Relaxed structures: Ti3Ag3Au

The Ag and Au atoms of Ti3Ag3Au were arranged in different patterns on the sites that they share. All patterns used one cell of 14 atoms with 8 of these sites, and the atoms and the lattice relaxed.

Ti3Ag3Au (Cmcm), Cmcm order with 56% unlike pairs, spin-polarized, relaxed in PBEsol:
{"group": "Cmcm", "cell": {"a": 4.683, "b": 20.957, "c": 4.683}, "sites": [["Ag", "4c", 0, 0.1081, 0.75], ["Ag", "4c", 0, 0.1785, 0.25], ["Ag", "4c", 0, 0.3922, 0.75], ["Au", "4c", 0, 0.3163, 0.25], ["Ti", "4c", 0, 0.0368, 0.25], ["Ti", "4c", 0, 0.2501, 0.75], ["Ti", "4c", 0, 0.4613, 0.25]]}

Ti3Ag3Au (Cmcm), Cmcm order with 44% unlike pairs, spin-polarized, relaxed in PBEsol:
{"group": "Cmcm", "cell": {"a": 4.688, "b": 20.896, "c": 4.687}, "sites": [["Ag", "4c", 0, 0.1806, 0.25], ["Ag", "4c", 0, 0.3194, 0.25], ["Ag", "4c", 0, 0.3914, 0.75], ["Au", "4c", 0, 0.1056, 0.75], ["Ti", "4c", 0, 0.0383, 0.25], ["Ti", "4c", 0, 0.2479, 0.75], ["Ti", "4c", 0, 0.4619, 0.25]]}
